Relaxed structures from a DFT study of GaCl3 adsorbed on bare NiAl(110)

They can include metastable forms and reference structures, such as a clean host or a free molecule. Learned potentials proposed many of the starting structures, and made any amorphous part.

A slab (Al32Cl3GaNi32), relaxed in r2SCAN+rVV10 with the first 32 atoms held:
68
Lattice="11.4299 0 0 -5.7149 8.0822 0 0 0 27" pbc="T T F"
Al 1.429 0 5
Al 4.286 0 5
Al 7.144 0 5
Al 10.001 0 5
Ni 0 2.021 5
Ni 2.857 2.021 5
Ni 5.715 2.021 5
Ni 8.572 2.021 5
Al -1.429 4.041 5
Al 1.429 4.041 5
Al 4.286 4.041 5
Al 7.144 4.041 5
Ni -2.857 6.062 5
Ni 0 6.062 5
Ni 2.857 6.062 5
Ni 5.715 6.062 5
Ni 0 0 7.021
Ni 2.857 0 7.021
Ni 5.715 0 7.021
Ni 8.572 0 7.021
Al -1.429 2.021 7.021
Al 1.429 2.021 7.021
Al 4.286 2.021 7.021
Al 7.144 2.021 7.021
Ni -2.857 4.041 7.021
Ni 0 4.041 7.021
Ni 2.857 4.041 7.021
Ni 5.715 4.041 7.021
Al -4.286 6.062 7.021
Al -1.429 6.062 7.021
Al 1.429 6.062 7.021
Al 4.286 6.062 7.021
Al 7.133 -0.001 9.028
Al 9.984 -0.001 9.012
Ni 5.716 2.025 9.002
Ni 8.564 2.015 9.008
Al -1.426 4.037 9.017
Al 1.427 4.038 9.039
Al 4.288 4.044 9.018
Al 7.144 4.042 9.038
Ni 0.001 6.055 9.003
Ni 2.847 6.063 9.004
Al -4.279 8.081 9.049
Al -1.415 8.08 9.018
Ni 0.017 2.001 9.064
Ni 2.848 2.02 9.053
Ni -2.866 6.059 9.059
Ni 5.733 6.079 9.064
Ni 2.918 0 10.905
Ni -2.844 4.044 10.919
Ni -0.01 4.027 10.92
Ni 2.87 4.034 10.919
Ni 5.707 4.051 10.921
Ni 0.005 8.081 10.938
Ni 2.818 8.079 10.921
Ni 5.671 8.081 10.936
Al 4.32 2.027 11.13
Al 7.141 2.034 11.145
Al 9.977 2.031 11.106
Al 1.422 6.045 11.146
Al 4.258 6.05 11.104
Al -1.392 6.05 11.133
Al 1.435 2.027 11.326
Al -4.278 6.051 11.321
Ga 0.056 0.002 13.21
Cl 1.526 1.834 13.676
Cl -4.193 6.246 13.67
Cl 10.102 0.002 14.846

A slab (Al32Cl3GaNi32), relaxed in r2SCAN+rVV10 with the first 32 atoms held:
68
Lattice="11.4299 0 0 -5.7149 8.0822 0 0 0 27" pbc="T T F"
Al 1.429 0 5
Al 4.286 0 5
Al 7.144 0 5
Al 10.001 0 5
Ni 0 2.021 5
Ni 2.857 2.021 5
Ni 5.715 2.021 5
Ni 8.572 2.021 5
Al -1.429 4.041 5
Al 1.429 4.041 5
Al 4.286 4.041 5
Al 7.144 4.041 5
Ni -2.857 6.062 5
Ni 0 6.062 5
Ni 2.857 6.062 5
Ni 5.715 6.062 5
Ni 0 0 7.021
Ni 2.857 0 7.021
Ni 5.715 0 7.021
Ni 8.572 0 7.021
Al -1.429 2.021 7.021
Al 1.429 2.021 7.021
Al 4.286 2.021 7.021
Al 7.144 2.021 7.021
Ni -2.857 4.041 7.021
Ni 0 4.041 7.021
Ni 2.857 4.041 7.021
Ni 5.715 4.041 7.021
Al -4.286 6.062 7.021
Al -1.429 6.062 7.021
Al 1.429 6.062 7.021
Al 4.286 6.062 7.021
Al 4.289 0.005 9.018
Al 7.142 0.005 9.019
Al 10.003 -0.001 9.031
Ni -0.001 2.021 9.003
Ni 2.847 2.022 8.996
Ni 5.716 2.043 9.033
Ni 8.584 2.022 9.001
Al -1.416 4.043 9.021
Al 1.417 4.045 9.021
Al 4.276 4.043 9.036
Al 7.155 4.042 9.03
Ni -0.001 6.074 8.993
Al -4.287 8.08 9.036
Ni 5.715 6.046 9.113
Ni -2.872 6.06 9.066
Ni 2.875 6.061 9.073
Ni 2.882 0.01 10.914
Ni 5.714 0.012 10.922
Ni 8.554 0.007 10.914
Ni -2.804 4.033 10.907
Ni 0.001 4.03 10.936
Ni 2.8 4.031 10.912
Ni 5.723 4.001 10.946
Ni 5.71 8.072 10.918
Al 1.419 2.004 11.144
Al 4.274 2.016 11.124
Al 7.159 2.011 11.124
Al 10.008 2.005 11.149
Al -1.391 6.067 11.119
Al 1.389 6.071 11.118
Al -4.255 6.077 11.293
Al 4.255 6.076 11.296
Ga 5.742 4.188 13.209
Cl 3.998 5.818 13.615
Cl -4.023 5.891 13.616
Cl 5.793 2.926 14.933

A slab (Al32Cl3GaNi32), relaxed in r2SCAN+rVV10 with the first 32 atoms held:
68
Lattice="11.4299 0 0 -5.7149 8.0822 0 0 0 27" pbc="T T F"
Al 1.429 0 5
Al 4.286 0 5
Al 7.144 0 5
Al 10.001 0 5
Ni 0 2.021 5
Ni 2.857 2.021 5
Ni 5.715 2.021 5
Ni 8.572 2.021 5
Al -1.429 4.041 5
Al 1.429 4.041 5
Al 4.286 4.041 5
Al 7.144 4.041 5
Ni -2.857 6.062 5
Ni 0 6.062 5
Ni 2.857 6.062 5
Ni 5.715 6.062 5
Ni 0 0 7.021
Ni 2.857 0 7.021
Ni 5.715 0 7.021
Ni 8.572 0 7.021
Al -1.429 2.021 7.021
Al 1.429 2.021 7.021
Al 4.286 2.021 7.021
Al 7.144 2.021 7.021
Ni -2.857 4.041 7.021
Ni 0 4.041 7.021
Ni 2.857 4.041 7.021
Ni 5.715 4.041 7.021
Al -4.286 6.062 7.021
Al -1.429 6.062 7.021
Al 1.429 6.062 7.021
Al 4.286 6.062 7.021
Al 1.428 0.002 9.037
Al 10.003 0.004 9.018
Ni 5.716 2.014 9.003
Ni 8.562 2.023 9.004
Al -1.446 4.041 9.012
Al 1.436 4.041 9.05
Al 4.3 4.039 9.018
Al 7.133 4.04 9.028
Ni -2.866 6.056 9.007
Ni 5.716 6.066 9.002
Al -1.427 8.077 9.016
Al 1.427 8.079 9.04
Ni 0.017 2.039 9.064
Ni 2.849 2.018 9.059
Ni 0.017 6.043 9.065
Ni 2.849 6.062 9.054
Ni -0.009 0.011 10.92
Ni 2.87 0.004 10.918
Ni -0.043 4.042 10.937
Ni 2.918 4.043 10.904
Ni 5.719 4.04 10.938
Ni 8.532 4.038 10.921
Ni -0.011 8.069 10.921
Ni 2.873 8.077 10.919
Al 4.323 2.01 11.133
Al 7.137 2.004 11.145
Al 9.974 2.011 11.104
Al -4.289 6.075 11.145
Al -1.454 6.073 11.105
Al 4.322 6.069 11.132
Al 1.437 2.012 11.319
Al 1.437 6.071 11.326
Ga 0.057 4.043 13.209
Cl 1.527 2.207 13.666
Cl 1.522 5.88 13.674
Cl -1.322 4.038 14.85

A slab (Al32Cl3GaNi32), relaxed in r2SCAN+rVV10 with the first 32 atoms held:
68
Lattice="11.4299 0 0 -5.7149 8.0822 0 0 0 27" pbc="T T F"
Al 1.429 0 5
Al 4.286 0 5
Al 7.144 0 5
Al 10.001 0 5
Ni 0 2.021 5
Ni 2.857 2.021 5
Ni 5.715 2.021 5
Ni 8.572 2.021 5
Al -1.429 4.041 5
Al 1.429 4.041 5
Al 4.286 4.041 5
Al 7.144 4.041 5
Ni -2.857 6.062 5
Ni 0 6.062 5
Ni 2.857 6.062 5
Ni 5.715 6.062 5
Ni 0 0 7.021
Ni 2.857 0 7.021
Ni 5.715 0 7.021
Ni 8.572 0 7.021
Al -1.429 2.021 7.021
Al 1.429 2.021 7.021
Al 4.286 2.021 7.021
Al 7.144 2.021 7.021
Ni -2.857 4.041 7.021
Ni 0 4.041 7.021
Ni 2.857 4.041 7.021
Ni 5.715 4.041 7.021
Al -4.286 6.062 7.021
Al -1.429 6.062 7.021
Al 1.429 6.062 7.021
Al 4.286 6.062 7.021
Al 9.994 -0.001 9.022
Ni 0.015 2.021 9.048
Ni 5.723 2.028 9.025
Ni 8.564 2.017 8.995
Al 4.283 4.021 9.031
Al 7.149 4.041 9.029
Ni -0.004 6.037 9.028
Ni -2.856 6.056 9.013
Al -4.288 8.052 9.011
Al -1.423 8.065 9.016
Al 1.424 8.072 9.002
Ni 2.839 2.015 9.058
Al -1.431 4.029 9.057
Al 1.434 4.032 9.063
Ni 2.888 6.03 9.082
Ni 5.688 6.038 9.072
Ni 8.541 0.006 10.906
Ni -2.859 8.041 10.921
Ni 0.01 8.057 10.921
Ni 5.718 8.068 10.906
Ni 2.957 4.035 11.011
Ni 5.721 4.011 10.972
Ni 8.545 4.019 10.952
Ni -0.048 4.051 10.988
Al 1.428 1.901 11.139
Al 4.31 1.919 11.063
Al 7.145 1.993 11.135
Al 9.958 1.988 11.104
Al 7.153 6.046 11.13
Al -1.448 6.051 11.145
Al 1.414 6.111 11.06
Al 4.281 6.14 11.292
Cl 1.425 3.451 12.857
Ga 4.848 3.92 13.047
Cl 4.246 6.088 13.707
Cl 4.663 2.752 14.826

A slab (Al32Cl3GaNi32), relaxed in rev-vdW-DF2 with the first 32 atoms held:
68
Lattice="11.5225 0 0 -5.7612 8.1476 0 0 0 27.2187" pbc="T T F"
Al 1.441 0 5.04
Al 4.321 0 5.04
Al 7.202 0 5.04
Al 10.082 0 5.04
Ni 0 2.037 5.04
Ni 2.88 2.037 5.04
Ni 5.761 2.037 5.04
Ni 8.641 2.037 5.04
Al -1.441 4.074 5.04
Al 1.441 4.074 5.04
Al 4.321 4.074 5.04
Al 7.202 4.074 5.04
Ni -2.88 6.111 5.04
Ni 0 6.111 5.04
Ni 2.88 6.111 5.04
Ni 5.761 6.111 5.04
Ni 0 0 7.078
Ni 2.88 0 7.078
Ni 5.761 0 7.078
Ni 8.641 0 7.078
Al -1.441 2.037 7.078
Al 1.441 2.037 7.078
Al 4.321 2.037 7.078
Al 7.202 2.037 7.078
Ni -2.88 4.074 7.078
Ni 0 4.074 7.078
Ni 2.88 4.074 7.078
Ni 5.761 4.074 7.078
Al -4.321 6.111 7.078
Al -1.441 6.111 7.078
Al 1.441 6.111 7.078
Al 4.321 6.111 7.078
Al 1.446 0 9.129
Al 7.189 -0.001 9.101
Al 10.064 0 9.088
Ni 0.016 2.016 9.14
Ni 2.874 2.037 9.122
Ni 5.763 2.043 9.07
Ni 8.632 2.032 9.076
Al -1.438 4.07 9.089
Al 1.439 4.069 9.113
Al 4.324 4.078 9.091
Al 7.201 4.078 9.112
Ni -2.888 6.11 9.13
Ni 0.002 6.104 9.071
Ni 2.868 6.113 9.071
Ni 5.778 6.131 9.141
Al -1.422 8.145 9.091
Ni 2.947 0.001 10.991
Ni 5.769 0 11.031
Ni 11.473 -0.001 11.034
Ni -2.866 4.077 11.007
Ni -0.01 4.061 11.01
Ni 2.895 4.069 11.007
Ni 5.753 4.084 11.011
Ni 2.832 8.144 11.01
Al 4.356 2.044 11.232
Al 7.199 2.053 11.249
Al 10.054 2.05 11.201
Al -1.403 6.1 11.234
Al 1.433 6.093 11.249
Al 4.289 6.098 11.2
Al 1.453 2.046 11.42
Al -4.306 6.099 11.416
Ga 0.014 0.002 13.329
Cl 1.551 1.875 13.761
Cl -4.21 6.277 13.757
Cl 10.226 0 15.05

A slab (Al32Cl3GaNi32), relaxed in vdW-DF2 with the first 32 atoms held:
68
Lattice="11.7522 0 0 -5.8761 8.3101 0 0 0 27.7614" pbc="T T F"
Al 1.469 0 5.141
Al 4.407 0 5.141
Al 7.346 0 5.141
Al 10.283 0 5.141
Ni 0 2.078 5.141
Ni 2.938 2.078 5.141
Ni 5.876 2.078 5.141
Ni 8.814 2.078 5.141
Al -1.469 4.155 5.141
Al 1.469 4.155 5.141
Al 4.407 4.155 5.141
Al 7.346 4.155 5.141
Ni -2.938 6.233 5.141
Ni 0 6.233 5.141
Ni 2.938 6.233 5.141
Ni 5.876 6.233 5.141
Ni 0 0 7.219
Ni 2.938 0 7.219
Ni 5.876 0 7.219
Ni 8.814 0 7.219
Al -1.469 2.078 7.219
Al 1.469 2.078 7.219
Al 4.407 2.078 7.219
Al 7.346 2.078 7.219
Ni -2.938 4.155 7.219
Ni 0 4.155 7.219
Ni 2.938 4.155 7.219
Ni 5.876 4.155 7.219
Al -4.407 6.233 7.219
Al -1.469 6.233 7.219
Al 1.469 6.233 7.219
Al 4.407 6.233 7.219
Ni 5.877 2.082 9.235
Ni 8.803 2.069 9.236
Ni 0.001 6.227 9.236
Ni 2.926 6.238 9.232
Al 1.463 0 9.345
Al 10.275 0 9.292
Ni 0.022 2.054 9.331
Ni 2.933 2.075 9.287
Al -1.465 4.152 9.271
Al 1.469 4.151 9.298
Al 4.411 4.158 9.273
Al 7.344 4.157 9.297
Ni -2.945 6.234 9.296
Ni 5.899 6.255 9.333
Al -1.449 8.308 9.277
Al 1.453 8.309 9.285
Ni 3.014 0.002 11.219
Ni -0.003 4.141 11.235
Ni 2.952 4.15 11.23
Ni -2.924 4.157 11.228
Ni 5.871 4.165 11.238
Ni 2.868 8.305 11.238
Ni 5.887 0 11.266
Ni 5.811 8.309 11.333
Al 10.238 2.102 11.401
Al 4.359 6.207 11.403
Al 4.451 2.085 11.458
Al 7.34 2.096 11.484
Al -1.423 6.221 11.457
Al 1.459 6.212 11.485
Al 1.509 2.103 11.712
Al -4.365 6.202 11.707
Ga 5.734 8.307 13.689
Cl 1.584 2.016 14.035
Cl -4.286 6.296 14.032
Cl 4.601 8.304 15.582

A slab (Al32Cl3GaNi32), relaxed in rev-vdW-DF2 with the first 32 atoms held:
68
Lattice="11.5225 0 0 -5.7612 8.1476 0 0 0 27.2187" pbc="T T F"
Al 1.441 0 5.04
Al 4.321 0 5.04
Al 7.202 0 5.04
Al 10.082 0 5.04
Ni 0 2.037 5.04
Ni 2.88 2.037 5.04
Ni 5.761 2.037 5.04
Ni 8.641 2.037 5.04
Al -1.441 4.074 5.04
Al 1.441 4.074 5.04
Al 4.321 4.074 5.04
Al 7.202 4.074 5.04
Ni -2.88 6.111 5.04
Ni 0 6.111 5.04
Ni 2.88 6.111 5.04
Ni 5.761 6.111 5.04
Ni 0 0 7.078
Ni 2.88 0 7.078
Ni 5.761 0 7.078
Ni 8.641 0 7.078
Al -1.441 2.037 7.078
Al 1.441 2.037 7.078
Al 4.321 2.037 7.078
Al 7.202 2.037 7.078
Ni -2.88 4.074 7.078
Ni 0 4.074 7.078
Ni 2.88 4.074 7.078
Ni 5.761 4.074 7.078
Al -4.321 6.111 7.078
Al -1.441 6.111 7.078
Al 1.441 6.111 7.078
Al 4.321 6.111 7.078
Ni 0.014 2.037 9.121
Ni 2.856 2.032 9.131
Ni 8.641 2.034 9.061
Ni 5.772 2.051 9.101
Al -1.443 4.064 9.124
Al 1.436 4.066 9.127
Al 4.32 4.057 9.111
Al 7.21 4.076 9.105
Ni -2.873 6.108 9.084
Ni -0.007 6.093 9.093
Al -4.322 8.116 9.086
Al -1.433 8.137 9.089
Al 1.435 8.14 9.076
Al 4.315 8.144 9.094
Ni 2.906 6.079 9.152
Ni 5.734 6.085 9.152
Ni 8.618 0.003 10.994
Ni 8.628 4.053 11.043
Ni -2.873 8.11 11.013
Ni 0.005 8.129 11.013
Ni 5.759 8.126 10.997
Ni 5.781 4.036 11.072
Ni -0.059 4.081 11.059
Ni 2.933 4.089 11.057
Al 1.435 1.909 11.241
Al 4.339 1.955 11.162
Al 7.217 2.001 11.22
Al 10.045 2.002 11.214
Al -4.304 6.099 11.224
Al 1.419 6.159 11.164
Al -1.454 6.102 11.254
Al 4.31 6.173 11.401
Cl 1.507 3.422 12.993
Ga 5.154 3.921 13.24
Cl 4.28 6.11 13.79
Cl 5.053 2.858 15.114

A slab (Al32Cl3GaNi32), relaxed in vdW-DF2 with the first 32 atoms held:
68
Lattice="11.7522 0 0 -5.8761 8.3101 0 0 0 27.7614" pbc="T T F"
Al 1.469 0 5.141
Al 4.407 0 5.141
Al 7.346 0 5.141
Al 10.283 0 5.141
Ni 0 2.078 5.141
Ni 2.938 2.078 5.141
Ni 5.876 2.078 5.141
Ni 8.814 2.078 5.141
Al -1.469 4.155 5.141
Al 1.469 4.155 5.141
Al 4.407 4.155 5.141
Al 7.346 4.155 5.141
Ni -2.938 6.233 5.141
Ni 0 6.233 5.141
Ni 2.938 6.233 5.141
Ni 5.876 6.233 5.141
Ni 0 0 7.219
Ni 2.938 0 7.219
Ni 5.876 0 7.219
Ni 8.814 0 7.219
Al -1.469 2.078 7.219
Al 1.469 2.078 7.219
Al 4.407 2.078 7.219
Al 7.346 2.078 7.219
Ni -2.938 4.155 7.219
Ni 0 4.155 7.219
Ni 2.938 4.155 7.219
Ni 5.876 4.155 7.219
Al -4.407 6.233 7.219
Al -1.469 6.233 7.219
Al 1.469 6.233 7.219
Al 4.407 6.233 7.219
Ni 8.83 2.084 9.229
Ni -2.931 6.222 9.236
Ni -0.008 6.246 9.236
Al 4.406 0.003 9.283
Al 10.289 0.004 9.292
Ni 0.014 2.077 9.268
Ni 2.901 2.076 9.285
Ni 5.886 2.101 9.284
Al 4.414 4.144 9.312
Al -1.464 4.153 9.287
Al 1.451 4.163 9.292
Al 7.348 4.159 9.311
Ni 2.96 6.233 9.295
Ni 5.844 6.201 9.34
Al -4.407 8.295 9.284
Al 1.465 8.307 9.273
Ni 0.026 0.012 11.227
Ni -0.019 4.139 11.249
Ni 2.897 4.151 11.209
Ni -2.941 8.308 11.235
Ni -0.001 8.302 11.241
Ni 2.919 8.306 11.22
Ni -2.896 4.153 11.254
Al 4.394 2.035 11.392
Al 7.394 2.038 11.413
Ni 5.9 4.102 11.362
Al -4.368 6.241 11.425
Al 1.427 6.228 11.449
Al 10.277 2.058 11.465
Al -1.464 6.235 11.485
Al 4.377 6.294 11.666
Al 1.452 2.067 11.861
Ga 5.617 3.973 13.671
Cl 1.671 2.182 14.046
Cl 4.323 6.229 14.012
Cl 5.888 3.215 15.714
